Relaxed structures from a DFT study of Pb on Si's site in SiO2 (P3221)

They can include metastable forms and reference structures, such as a clean host or a free molecule. Learned potentials proposed many of the starting structures, and made any amorphous part.

A periodic cell (O96PbSi47), relaxed in HSE06:
144
Lattice="-12.4556 4.3147 0 -2.4911 -12.9442 0 7.4733 4.3147 10.9336" pbc="T T T"
Si -13.602 -6.384 0.017
Si -8.656 -6.379 0.013
Si -3.674 -6.379 0.018
Si -11.146 -2.036 0.019
Si -8.709 2.237 0.055
O -12.215 2.687 0.627
O -4.776 -10.421 0.7
O -12.181 -6.201 0.74
O -9.723 -1.818 0.748
O -4.738 -1.789 0.677
O -7.276 2.475 0.748
O -7.259 -6.091 0.756
O -2.283 -6.051 0.763
O -2.271 -11.133 1.088
O -9.709 -7.012 1.06
O -4.764 -6.843 1.109
O -7.21 -2.549 1.118
O -12.242 -2.448 1.126
O -2.236 -2.442 1.072
O -4.775 1.793 1.085
O -9.781 1.866 1.196
Si -3.69 -10.871 1.803
Si -11.108 -6.738 1.807
Si -6.167 -6.565 1.843
Si -8.631 -2.311 1.83
Si -3.658 -2.219 1.798
Si -6.177 2.03 1.844
Si -11.245 2.139 1.792
Si -1.199 -6.536 1.858
O 0.587 -3.55 2.346
O -11.659 -8.077 2.509
O -1.668 -7.92 2.532
O -9.069 -3.718 2.484
O -4.131 -3.59 2.502
O -1.663 0.715 2.535
O -6.652 -7.928 2.55
O -6.628 0.657 2.566
O -3.553 -9.706 2.908
O -10.882 -5.621 2.931
O -3.539 -1.067 2.922
O -5.986 -5.408 2.951
O -1.081 -5.42 3.028
O -8.49 -1.176 2.978
O 1.318 -1.11 2.996
O -6.02 3.197 2.951
Si -2.608 -8.626 3.636
Si -10.052 -4.408 3.564
Si -5.036 -4.302 3.634
Si -0.273 -4.136 3.577
Si -2.634 0.055 3.643
Si -7.602 -8.618 3.656
Si -7.555 -0.059 3.682
Si -10.122 4.263 3.665
O -11.157 -3.335 4.03
O -1.258 -3.019 4.201
O -8.554 -7.5 4.325
O -3.598 1.178 4.282
O -3.541 -7.531 4.356
O -5.974 -3.227 4.378
O -8.499 1.049 4.369
O 1.441 1.091 4.363
O -1.69 -9.342 4.75
O -4.07 -4.991 4.727
O -9.165 -4.97 4.797
O 0.727 -4.504 4.785
O -6.625 -0.74 4.812
O -1.752 -0.572 4.845
O -9.186 3.556 4.768
O -4.19 3.668 4.808
Si -1.231 -1.977 5.445
Si -8.678 -6.361 5.465
Si -3.638 -6.358 5.457
Pb 1.355 -6.266 5.477
Si -6.068 -2.081 5.509
Si -8.672 2.205 5.478
Si 1.281 2.249 5.474
Si -3.707 2.276 5.46
O -4.619 -1.774 6.139
O 0.239 -1.792 6.086
O -9.251 -1.578 6.124
O -7.247 -6.117 6.162
O -2.2 -6.125 6.157
O -7.269 2.51 6.208
O -2.28 2.48 6.178
O 2.704 2.519 6.171
O -4.727 -6.776 6.57
O 2.708 -2.581 6.58
O -2.186 -2.503 6.636
O -4.77 1.784 6.566
O 0.212 1.805 6.602
O -7.254 6.103 6.574
O -6.995 -2.594 6.737
O 0.207 -7 6.944
Si 1.267 -2.29 7.232
Si -6.161 -6.553 7.271
Si -8.452 -2.26 7.349
Si -3.627 -2.259 7.315
Si -1.223 2.019 7.307
Si 3.776 2.049 7.278
Si -6.172 2.065 7.304
Si -1.279 -6.587 7.405
O 3.252 -7.899 7.886
O 0.766 -3.675 7.904
O -4.137 -3.63 7.991
O -1.68 0.644 8.015
O -6.631 0.702 8.029
O 3.288 0.682 7.977
O -4.125 5.019 7.982
O -1.902 -7.904 8.062
O -6.046 -5.394 8.385
O 1.413 -1.139 8.362
O -6.006 3.233 8.405
O 3.91 3.219 8.379
O -1.184 -5.379 8.474
O -3.548 -1.126 8.461
O -1.149 3.148 8.459
O 4.093 -5.524 8.568
Si 2.352 -8.595 9.041
Si -5.086 -4.319 9.102
Si -0.146 -4.307 9.084
Si 2.357 -0.041 9.079
Si -5.058 4.333 9.106
Si -7.487 -0.011 9.19
Si -2.62 -0.008 9.157
Si -0.243 4.261 9.185
O 1.429 -7.511 9.788
O -6.013 -3.209 9.814
O -0.995 -3.126 9.757
O -3.553 1.113 9.84
O 1.435 1.057 9.814
O -5.989 5.444 9.81
O 3.99 -3.257 9.886
O -1.181 5.309 9.962
O 5.81 3.664 10.13
O -4.162 -5.052 10.207
O 0.799 -5.002 10.192
O 3.302 -0.744 10.179
O -4.118 3.641 10.219
O 0.786 3.575 10.218
O -1.717 -0.682 10.315
O -6.5 -0.645 10.293
Si 1.281 -6.365 10.911
Si 1.312 2.226 10.92
Si 6.299 2.329 10.876

A periodic cell (O96PbSi47, charge -1, net moment 1 μB), relaxed in HSE06:
144
Lattice="-12.4556 4.3147 0 -2.4911 -12.9442 0 7.4733 4.3147 10.9336" pbc="T T T"
Si -8.542 -6.407 0.04
Si -11.183 -2.116 0.005
Si -1.239 -2.056 0.034
Si -6.203 -2.031 0.001
Pb -13.72 -6.095 0.121
O -11.666 -5.924 0.547
O -7.078 -6.105 0.65
O -2.242 -6.096 0.62
O -4.689 -10.434 0.706
O -9.793 -1.759 0.749
O -4.788 -1.831 0.744
O -12.256 2.493 0.697
O -7.256 2.508 0.682
O -12.239 -2.602 1.123
O -7.291 -2.502 1.088
O -9.75 1.797 1.094
O -4.738 1.875 1.076
O -4.654 -6.81 1.19
O -2.295 -2.472 1.189
O -9.434 -6.927 1.286
O -2.401 -11.589 1.576
Si -10.938 -6.561 1.798
Si -6.109 -6.59 1.843
Si -1.223 -6.604 1.766
Si -8.69 -2.213 1.832
Si -11.173 2.059 1.801
Si -6.165 2.084 1.785
Si -3.744 -2.313 1.877
Si -3.81 -10.978 1.971
O -11.7 -7.876 2.372
O -6.616 -7.966 2.51
O -1.761 -7.966 2.451
O -4.188 -3.721 2.529
O 0.819 -3.629 2.511
O -6.601 0.707 2.503
O -9.132 -3.58 2.554
O -2.179 0.788 2.637
O -1.061 -5.449 2.89
O 1.402 -1.086 2.895
O -8.511 -1.044 2.932
O -6.056 3.24 2.904
O -3.664 -9.727 3.007
O -10.852 -5.523 3.049
O -6.063 -5.464 3.001
O -3.72 -1.24 3.083
Si -10.126 4.392 3.51
Si -7.559 -8.657 3.624
Si -2.663 -8.634 3.62
Si -0.109 -4.36 3.607
Si -7.539 0.037 3.634
Si -9.983 -4.339 3.692
Si -5.125 -4.35 3.689
Si -2.836 -0.091 3.785
O -3.534 -7.479 4.319
O -1.032 -3.27 4.35
O 1.42 1.148 4.294
O -8.438 1.169 4.347
O -8.45 -7.547 4.375
O -10.948 -3.28 4.424
O -6.039 -3.209 4.361
O -9.16 3.708 4.599
O -1.691 -9.293 4.733
O 0.839 -5.073 4.699
O -1.701 -0.753 4.719
O -6.606 -0.685 4.73
O -3.769 0.874 4.668
O -4.13 3.509 4.685
O -8.979 -4.981 4.779
O -4.224 -5.022 4.846
Si -1.182 -2.093 5.444
Si 1.279 2.277 5.428
Si -8.638 2.407 5.365
Si -8.605 -6.382 5.477
Si -3.702 -6.4 5.499
Si 1.322 -6.395 5.481
Si -6.159 -2.042 5.475
Si -3.755 2.212 5.564
O -7.223 2.875 5.998
O 0.233 -1.773 6.144
O -7.206 -6.164 6.229
O -2.293 -6.108 6.22
O -9.758 -1.75 6.246
O -4.743 -1.82 6.21
O -2.312 2.451 6.235
O 2.692 2.527 6.162
O 2.756 -2.361 6.499
O 0.204 1.799 6.534
O -7.256 6.142 6.538
O -4.754 -7.002 6.565
O 0.208 -6.852 6.551
O -2.241 -2.567 6.555
O -7.265 -2.459 6.564
O -4.843 1.972 6.719
Si 1.338 -2.188 7.243
Si -6.346 2.255 7.202
Si -6.148 -6.692 7.322
Si -1.183 -6.558 7.298
Si -3.652 -2.321 7.298
Si -8.651 -2.21 7.338
Si -1.188 2.023 7.313
Si 3.786 2.091 7.262
O -7.129 0.912 7.581
O -4.087 -3.725 7.943
O 0.889 -3.569 7.95
O -1.659 -7.91 8.028
O 3.336 -7.91 8.016
O 3.328 0.739 8.013
O -4.24 4.913 8.012
O -1.604 0.654 8.051
O -5.919 -5.577 8.433
O -0.972 -5.386 8.382
O -3.46 -1.165 8.408
O 1.448 -1.042 8.375
O -1.024 3.205 8.405
O 3.925 3.266 8.356
O 3.938 -5.394 8.481
O -6.25 3.26 8.459
Si -7.687 0.239 8.944
Si 2.379 -8.609 9.105
Si -5.102 -4.329 9.068
Si -0.022 -4.286 9.078
Si 2.362 0.059 9.113
Si -5.202 4.277 9.145
Si -0.125 4.335 9.121
Si -2.55 -0.069 9.156
O -6.129 -3.236 9.537
O 3.733 -3.07 9.704
O 1.441 -7.512 9.814
O -0.968 -3.221 9.823
O -3.467 1.064 9.833
O 1.402 1.175 9.77
O -1.088 5.436 9.794
O -6.431 -0.01 9.872
O -6.098 5.4 9.87
O -4.17 -4.963 10.246
O 0.936 -4.977 10.173
O -4.269 3.532 10.225
O 5.75 3.6 10.233
O -1.608 -0.743 10.28
O 3.243 -0.595 10.298
O 0.806 3.673 10.264
Si 1.362 -6.34 10.92
Si 3.766 -1.999 10.908
Si -1.216 6.6 10.913

A periodic cell (O96PbSi47, charge -2), relaxed in HSE06:
144
Lattice="-12.4556 4.3147 0 -2.4911 -12.9442 0 7.4733 4.3147 10.9336" pbc="T T T"
Si -13.637 -6.356 0.028
Si -8.662 -6.382 0.006
Si -11.198 -2.069 0.025
Si -8.749 2.251 0.03
O -4.82 -10.462 0.749
O -2.318 -6.052 0.728
O -9.772 -1.825 0.728
O -4.832 -1.797 0.732
O -12.319 2.607 0.695
O -12.219 -6.13 0.753
O -7.309 -6.083 0.826
O -7.372 2.491 0.825
O -9.767 -7.058 0.963
O -2.373 -2.504 0.977
O -4.85 1.828 0.992
O -2.296 -11.131 1.099
O -4.8 -6.832 1.095
O -7.294 -2.631 1.054
O -9.874 1.779 1.09
O -12.293 -2.407 1.156
Si -3.711 -10.894 1.84
Si -11.126 -6.747 1.768
Si -8.687 -2.35 1.812
Si -3.71 -2.202 1.831
Si -6.204 2.024 1.835
Si -11.288 2.063 1.806
Si -6.185 -6.568 1.87
Si -1.259 -6.482 1.871
O -11.715 -8.113 2.389
O -9.174 -3.716 2.483
O 0.591 -3.605 2.466
O -6.641 -7.949 2.562
O -1.72 -7.863 2.551
O -4.196 -3.564 2.553
O -6.611 0.644 2.562
O -1.619 0.699 2.61
O -3.61 -0.964 2.849
O -3.572 -9.686 2.901
O -10.809 -5.739 2.947
O -8.467 -1.183 2.912
O -5.981 -5.435 2.994
O -1.23 -5.318 2.996
O 1.345 -1.162 2.981
O -5.997 3.17 2.956
Si -0.648 -3.888 3.5
Si -2.624 -8.62 3.649
Si -10.115 -4.433 3.619
O -1.638 -2.611 3.61
Si -10.108 4.245 3.603
Si -7.583 -8.65 3.669
Si -5.053 -4.314 3.691
Si -7.549 -0.091 3.664
Si -2.615 -0.004 3.697
O -11.228 -3.517 4.194
O -8.506 1.026 4.328
O 1.471 1.073 4.318
O -3.583 1.166 4.285
O -8.539 -7.561 4.358
O -3.564 -7.559 4.407
O -6.008 -3.276 4.458
O -1.69 -9.375 4.716
O -9.063 -5.014 4.726
O -9.104 3.569 4.666
O -4.062 -5.016 4.753
O -6.62 -0.766 4.791
O -4.166 3.643 4.816
O -1.821 -0.635 4.933
Pb 1.347 -5.828 5.069
O -0.32 -3.743 5.078
Si -1.192 -2.191 5.276
Si -8.644 -6.369 5.449
Si -8.689 2.203 5.416
Si 1.3 2.225 5.436
Si -3.612 -6.373 5.505
Si -3.697 2.242 5.465
Si -6.083 -2.087 5.554
O -9.186 -1.673 6.029
O -4.615 -1.746 6.117
O 0.132 -1.578 6.124
O 2.715 2.476 6.146
O -2.193 -6.17 6.197
O -7.214 -6.145 6.16
O -7.296 2.468 6.186
O -2.284 2.466 6.196
O -2.23 -2.679 6.468
O 2.62 -2.51 6.459
O -4.712 -6.781 6.616
O -4.785 1.768 6.561
O 0.225 1.784 6.558
O -7.226 6.123 6.569
O 0.364 -6.708 6.822
O -6.934 -2.561 6.837
Si -3.572 -2.28 7.228
Si 1.192 -2.189 7.157
Si -6.148 -6.547 7.293
Si -8.478 -2.25 7.29
Si -6.194 2.047 7.283
Si -1.178 2.067 7.297
Si 3.8 2.074 7.26
Si -1.094 -6.529 7.354
O -9.11 -3.608 7.922
O 0.778 -3.578 7.876
O -4.15 -3.587 7.998
O -6.648 0.706 8.041
O 3.347 0.708 7.991
O -4.121 5.028 8.008
O -1.647 -7.872 8.096
O -1.625 0.77 8.132
O 1.439 -1.081 8.325
O -1.05 3.289 8.337
O 3.913 3.251 8.348
O -6.048 -5.375 8.396
O -3.407 -1.124 8.356
O -6.033 3.247 8.352
O 4.026 -5.505 8.54
O -1.166 -5.332 8.474
Si 2.374 -8.575 9.013
Si -0.099 -4.273 9.032
Si -5.097 -4.277 9.099
Si 2.365 0.002 9.057
Si -5.084 4.323 9.087
Si -0.132 4.351 9.126
Si -7.552 -0.015 9.169
Si -2.596 0.004 9.16
O -0.928 -3.095 9.748
O 1.445 -7.504 9.771
O -6.026 -3.182 9.831
O 1.437 1.114 9.763
O -6.018 5.423 9.795
O 3.941 -3.232 9.853
O -3.613 1.047 9.872
O -1.108 5.407 9.859
O 0.865 -4.97 10.144
O 5.784 3.647 10.133
O -4.199 -5.009 10.231
O 3.265 -0.713 10.19
O -4.163 3.592 10.188
O -1.714 -0.671 10.331
O -6.575 -0.632 10.299
O 0.734 3.595 10.259
Si 1.273 -6.35 10.874
Si 3.757 -2.052 10.93
Si 1.256 2.226 10.92
Si 6.223 2.296 10.87

A periodic cell (O96PbSi47), relaxed in DD-r2SCAN (41.7% exact exchange):
144
Lattice="-12.2604 4.2471 0 -2.4521 -12.7414 0 7.3562 4.2471 10.7833" pbc="T T T"
Si -13.374 -6.259 0.015
Si -8.501 -6.253 0.012
Si -3.601 -6.251 0.018
Si -10.952 -1.981 0.011
Si -8.563 2.23 0.045
O -4.622 -1.758 0.628
O -11.976 2.644 0.58
O -4.653 -10.25 0.657
O -11.935 -6.113 0.677
O -7.079 -5.993 0.689
O -2.194 -5.946 0.71
O -9.518 -1.784 0.694
O -7.121 2.44 0.696
O -2.183 -10.96 1.115
O -9.494 -6.875 1.105
O -4.628 -6.744 1.138
O -7.048 -2.521 1.145
O -11.998 -2.406 1.142
O -2.156 -2.398 1.094
O -4.655 1.77 1.113
O -9.584 1.819 1.203
Si -3.616 -10.72 1.781
Si -10.92 -6.646 1.785
Si -6.051 -6.486 1.813
Si -1.161 -6.447 1.829
Si -8.484 -2.305 1.803
Si -3.591 -2.201 1.772
Si -6.074 1.98 1.818
Si -11.053 2.082 1.758
O 0.559 -3.526 2.277
O -11.488 -7.986 2.442
O -8.96 -3.709 2.403
O -4.085 -3.571 2.434
O -6.575 -7.843 2.469
O -1.659 -7.826 2.461
O -6.555 0.609 2.492
O -1.659 0.664 2.464
O -3.516 -9.591 2.909
O -10.773 -5.553 2.931
O -5.913 -5.364 2.945
O -3.519 -1.08 2.914
O -5.962 3.114 2.946
O -1.085 -5.359 3.013
O -8.383 -1.208 2.976
O 1.281 -1.128 2.973
Si -9.935 -4.334 3.511
Si -0.291 -4.065 3.519
Si -7.512 -8.48 3.6
Si -2.586 -8.485 3.586
Si -4.981 -4.235 3.584
Si -7.465 -0.064 3.631
Si -2.621 0.055 3.591
Si -9.985 4.198 3.609
O -10.989 -3.224 3.951
O -1.258 -2.937 4.117
O -8.443 -7.341 4.231
O -3.562 1.198 4.192
O -3.505 -7.369 4.262
O -5.91 -3.139 4.281
O -8.402 1.057 4.275
O 1.394 1.112 4.259
O -1.674 -9.149 4.72
O -4.025 -4.867 4.702
O 0.702 -4.398 4.724
O -9.066 3.535 4.736
O -9.056 -4.855 4.753
O -6.534 -0.686 4.775
O -1.747 -0.53 4.804
O -4.145 3.652 4.766
Si -8.531 -6.232 5.385
Si -3.566 -6.234 5.386
Pb 1.355 -6.127 5.401
Si -5.966 -2.028 5.43
Si -1.205 -1.925 5.368
Si -8.534 2.185 5.402
Si 1.277 2.235 5.393
Si -3.634 2.269 5.382
O -7.089 -6.001 6.033
O -4.511 -1.747 6.024
O 0.265 -1.749 5.977
O -9.076 -1.539 6.043
O 2.713 2.474 6.046
O -2.122 -6.031 6.051
O -7.118 2.462 6.087
O -2.197 2.456 6.053
O -4.613 -6.671 6.516
O 2.693 -2.546 6.521
O -4.647 1.764 6.51
O 0.254 1.775 6.539
O -7.089 6.01 6.522
O -2.117 -2.471 6.567
O -6.853 -2.554 6.666
O 0.251 -6.869 6.866
Si 1.246 -2.271 7.134
Si -6.058 -6.466 7.166
Si -3.561 -2.248 7.211
Si -6.064 2.008 7.201
Si -1.19 1.97 7.2
Si 3.733 1.997 7.179
Si -1.24 -6.513 7.304
Si -8.307 -2.24 7.257
O 3.187 -7.804 7.749
O 0.716 -3.651 7.766
O -4.094 -3.614 7.846
O 3.222 0.634 7.838
O -4.098 4.905 7.823
O -1.864 -7.843 7.905
O -6.537 0.642 7.88
O -1.675 0.597 7.862
O -5.979 -5.347 8.307
O 1.364 -1.155 8.284
O -5.943 3.141 8.327
O 3.826 3.139 8.295
O -1.191 -5.344 8.4
O -3.513 -1.147 8.373
O -1.152 3.061 8.374
O 4.013 -5.472 8.492
Si 2.289 -8.453 8.917
Si -5.039 -4.244 8.977
Si -0.179 -4.241 8.965
Si -2.599 -0.009 9.024
Si 2.29 -0.034 8.957
Si -5.009 4.266 8.975
Si -7.391 -0.006 9.065
Si -0.261 4.197 9.052
O 1.379 -7.352 9.624
O -5.954 -3.11 9.634
O -1.024 -3.052 9.597
O 1.379 1.092 9.634
O -5.925 5.395 9.638
O 3.907 -3.154 9.701
O -3.516 1.13 9.667
O -1.184 5.291 9.755
O 5.698 3.652 10.027
O -4.128 -4.914 10.114
O 0.767 -4.878 10.091
O 3.215 -0.682 10.09
O -4.067 3.626 10.1
O 0.733 3.566 10.133
O -6.421 -0.587 10.195
O -1.699 -0.633 10.195
Si 6.211 2.316 10.725
Si 1.275 -6.238 10.766
Si 1.297 2.216 10.772

A periodic cell (O96PbSi47, charge -1, net moment 1 μB), relaxed in DD-r2SCAN (41.7% exact exchange):
144
Lattice="-12.2604 4.2471 0 -2.4521 -12.7414 0 7.3562 4.2471 10.7833" pbc="T T T"
Si -8.403 -6.279 0.028
Si -11.003 -2.056 0.001
Si -6.087 -1.963 0.001
Si -1.2 -1.997 0.029
Pb -13.52 -5.907 0.123
O -11.489 -5.83 0.52
O -6.939 -6 0.61
O -2.172 -5.984 0.593
O -12.006 2.438 0.641
O -7.091 2.504 0.621
O -4.565 -10.291 0.687
O -4.66 -1.778 0.694
O -9.602 -1.721 0.704
O -12.017 -2.559 1.135
O -7.126 -2.441 1.114
O -9.535 1.782 1.128
O -4.62 1.843 1.1
O -4.549 -6.716 1.178
O -2.208 -2.427 1.204
O -9.273 -6.808 1.27
O -2.286 -11.422 1.546
Si -10.774 -6.468 1.762
Si -6.003 -6.506 1.803
Si -1.197 -6.504 1.752
Si -3.666 -2.286 1.843
Si -8.543 -2.19 1.806
Si -10.976 2.011 1.779
Si -6.061 2.043 1.752
Si -3.702 -10.857 1.939
O -11.534 -7.779 2.307
O -6.537 -7.876 2.426
O -1.766 -7.853 2.405
O -4.137 -3.692 2.445
O -6.544 0.668 2.412
O -9 -3.565 2.473
O -11.456 0.641 2.455
O -2.082 0.674 2.55
O -1.062 -5.382 2.891
O -8.414 -1.06 2.935
O 1.351 -1.092 2.888
O -5.983 3.154 2.901
O -3.596 -9.641 3.003
O -10.718 -5.451 3.017
O -5.977 -5.417 2.978
O -3.682 -1.252 3.068
Si -10.002 4.341 3.455
Si -7.475 -8.499 3.567
Si -2.649 -8.5 3.584
Si -9.863 -4.257 3.627
Si -5.056 -4.282 3.622
Si -0.131 -4.27 3.568
Si -7.45 0.045 3.578
Si -2.813 -0.083 3.726
O -1.047 -3.147 4.238
O 1.367 1.184 4.205
O -8.361 -7.361 4.25
O -3.535 -7.353 4.251
O -10.809 -3.157 4.293
O -5.957 -3.129 4.255
O -8.325 1.195 4.257
O -3.737 0.964 4.49
O -9.043 3.709 4.565
O -1.674 -9.09 4.712
O 0.786 -4.928 4.702
O -1.745 -0.691 4.75
O -6.506 -0.632 4.675
O -4.091 3.553 4.673
O -4.153 -4.906 4.788
O -8.891 -4.848 4.754
Si -8.49 2.411 5.287
Si -3.625 -6.273 5.426
Si 1.318 -6.262 5.403
Si -8.463 -6.247 5.393
Si -6.034 -1.986 5.379
Si -1.168 -2.037 5.385
Si 1.281 2.278 5.361
Si -3.683 2.227 5.465
O -7.064 2.862 5.873
O 0.26 -1.738 6.032
O 2.709 2.502 6.041
O -7.04 -6.059 6.081
O -2.189 -6.011 6.075
O -4.605 -1.782 6.066
O -9.544 -1.719 6.109
O -2.229 2.419 6.096
O 2.753 -2.295 6.442
O -4.621 -6.836 6.547
O 0.271 -6.757 6.505
O -2.159 -2.567 6.515
O -7.087 -2.42 6.496
O 0.256 1.789 6.491
O -7.083 6.045 6.494
O -4.726 1.934 6.634
Si 1.328 -2.163 7.146
Si -6.228 2.217 7.076
Si -6.048 -6.572 7.227
Si -1.14 -6.477 7.191
Si -3.587 -2.308 7.195
Si -8.484 -2.189 7.226
Si -1.159 1.983 7.207
Si 3.75 2.043 7.166
O -7.039 0.89 7.398
O -4.083 -3.692 7.803
O 0.872 -3.548 7.812
O -1.661 -7.822 7.872
O -8.983 -3.563 7.872
O -1.603 0.614 7.895
O 3.253 0.694 7.864
O -4.191 4.828 7.87
O -0.965 -5.339 8.3
O -3.427 -1.18 8.317
O 1.391 -1.053 8.299
O -1.048 3.132 8.322
O -6.165 3.183 8.349
O 3.854 3.182 8.284
O -5.916 -5.474 8.359
O 3.879 -5.323 8.373
Si -7.559 0.251 8.775
Si 2.333 -8.463 8.981
Si -5.081 -4.234 8.957
Si -0.033 -4.218 8.956
Si -2.535 -0.062 9.022
Si 2.302 0.063 8.988
Si -5.145 4.224 9.011
Si -0.154 4.277 8.99
O -6.054 -3.107 9.417
O 3.691 -2.997 9.542
O 1.407 -7.346 9.644
O -0.973 -3.132 9.649
O 1.365 1.197 9.613
O -1.093 5.399 9.627
O -6.274 0.036 9.652
O -3.435 1.088 9.66
O -6.038 5.36 9.69
O 0.913 -4.853 10.08
O -4.15 -4.844 10.13
O -4.228 3.523 10.116
O 5.658 3.6 10.133
O 0.773 3.661 10.144
O -1.594 -0.684 10.159
O 3.183 -0.556 10.174
Si 1.362 -6.219 10.78
Si 3.725 -1.949 10.751
Si -1.184 6.535 10.761

A periodic cell (O96PbSi47, charge -2), relaxed in DD-r2SCAN (41.7% exact exchange):
144
Lattice="-12.2604 4.2471 0 -2.4521 -12.7414 0 7.3562 4.2471 10.7833" pbc="T T T"
Si -13.405 -6.227 0.024
Si -10.999 -1.994 0.031
Si -8.595 2.239 0.028
O -4.676 -10.289 0.692
O -11.966 -6.021 0.683
O -2.217 -5.947 0.664
O -9.563 -1.779 0.693
O -4.697 -1.763 0.676
O -12.072 2.573 0.651
O -7.117 -5.98 0.751
O -7.206 2.458 0.778
O -9.543 -6.926 0.999
O -2.282 -2.476 1.004
O -4.711 1.817 1.021
O -2.193 -10.946 1.136
O -4.651 -6.725 1.119
O -7.124 -2.59 1.071
O -9.672 1.731 1.104
O -12.045 -2.355 1.182
Si -10.931 -6.648 1.735
Si -3.628 -10.74 1.817
Si -6.057 -6.483 1.835
Si -1.221 -6.39 1.844
Si -8.527 -2.331 1.792
Si -3.635 -2.182 1.808
Si -11.092 2.012 1.781
Si -6.083 1.981 1.812
O -11.545 -8.009 2.308
O -9.047 -3.693 2.418
O 0.548 -3.567 2.408
O -6.549 -7.86 2.477
O -1.712 -7.77 2.474
O -4.147 -3.537 2.492
O -6.51 0.601 2.496
O -1.606 0.648 2.536
O -3.589 -0.969 2.842
O -3.535 -9.57 2.906
O -10.683 -5.67 2.942
O -8.332 -1.202 2.915
O -5.902 -5.386 2.986
O -1.252 -5.252 2.978
O 1.321 -1.173 2.967
O -5.924 3.094 2.956
Si -0.663 -3.833 3.457
Si -9.959 4.193 3.542
Si -7.475 -8.505 3.613
Si -2.601 -8.476 3.599
Si -9.991 -4.356 3.567
Si -4.998 -4.242 3.646
O -1.629 -2.555 3.578
Si -7.433 -0.085 3.621
Si -2.591 0 3.648
O -11.089 -3.408 4.086
O -8.38 1.048 4.241
O 1.436 1.105 4.212
O -3.528 1.191 4.201
O -8.408 -7.389 4.257
O -3.528 -7.389 4.307
O -5.95 -3.185 4.365
O -8.958 3.567 4.621
O -1.674 -9.177 4.692
O -8.965 -4.891 4.7
O -4.017 -4.885 4.734
O -6.509 -0.699 4.769
O -4.105 3.634 4.776
O -1.799 -0.596 4.887
Pb 1.375 -5.695 4.982
O -0.317 -3.674 5.014
Si -1.154 -2.131 5.216
Si -8.52 2.207 5.337
Si -8.486 -6.237 5.372
Si -3.533 -6.244 5.431
Si -3.602 2.244 5.389
Si 1.312 2.221 5.355
Si -5.972 -2.03 5.482
O -8.985 -1.711 5.902
O -7.042 -6.024 6.029
O -4.494 -1.73 6
O 0.19 -1.525 6.004
O 2.744 2.442 6.013
O -2.1 -6.073 6.071
O -7.11 2.446 6.056
O -2.174 2.454 6.064
O -2.137 -2.609 6.438
O 2.641 -2.442 6.41
O -4.635 1.76 6.516
O 0.293 1.757 6.503
O -7.045 6.024 6.521
O -4.582 -6.673 6.566
O 0.424 -6.591 6.723
O -6.772 -2.514 6.782
Si -3.503 -2.255 7.143
Si 1.199 -2.149 7.06
Si -6.032 -6.457 7.187
Si -1.033 -6.445 7.234
Si -8.321 -2.247 7.191
Si -6.065 2.002 7.181
Si -1.125 2.02 7.19
Si 3.772 2.025 7.157
O 0.762 -3.537 7.733
O -8.951 -3.596 7.805
O 3.287 0.664 7.845
O -4.078 4.914 7.845
O -1.602 -7.789 7.937
O -4.094 -3.566 7.865
O -6.55 0.655 7.881
O -1.62 0.722 7.969
O -5.973 -5.325 8.316
O -3.398 -1.126 8.288
O 1.394 -1.083 8.255
O -5.954 3.158 8.286
O -1.031 3.202 8.262
O 3.843 3.172 8.264
O 3.928 -5.43 8.421
O -1.134 -5.285 8.369
Si 2.318 -8.431 8.898
Si -0.108 -4.192 8.899
Si 2.309 0.021 8.935
Si -5.041 -4.205 8.978
Si -7.46 -0.005 9.023
Si -2.576 0.016 9.032
Si -5.023 4.268 8.96
Si -0.129 4.297 8.993
O 1.399 -7.329 9.592
O -0.947 -3.008 9.567
O 1.394 1.161 9.58
O -5.941 5.397 9.61
O -5.961 -3.092 9.663
O 3.862 -3.123 9.657
O -3.565 1.088 9.708
O -1.095 5.383 9.665
O 0.844 -4.831 10.038
O -4.158 -4.883 10.137
O 3.191 -0.643 10.097
O -4.107 3.602 10.09
O 5.659 3.645 10.058
O -6.508 -0.585 10.177
O -1.695 -0.617 10.212
O 0.711 3.602 10.167
Si 1.279 -6.212 10.722
Si 6.141 2.288 10.725
Si -1.142 -2.004 10.778
Si 3.724 -1.986 10.771
Si 1.255 2.228 10.767
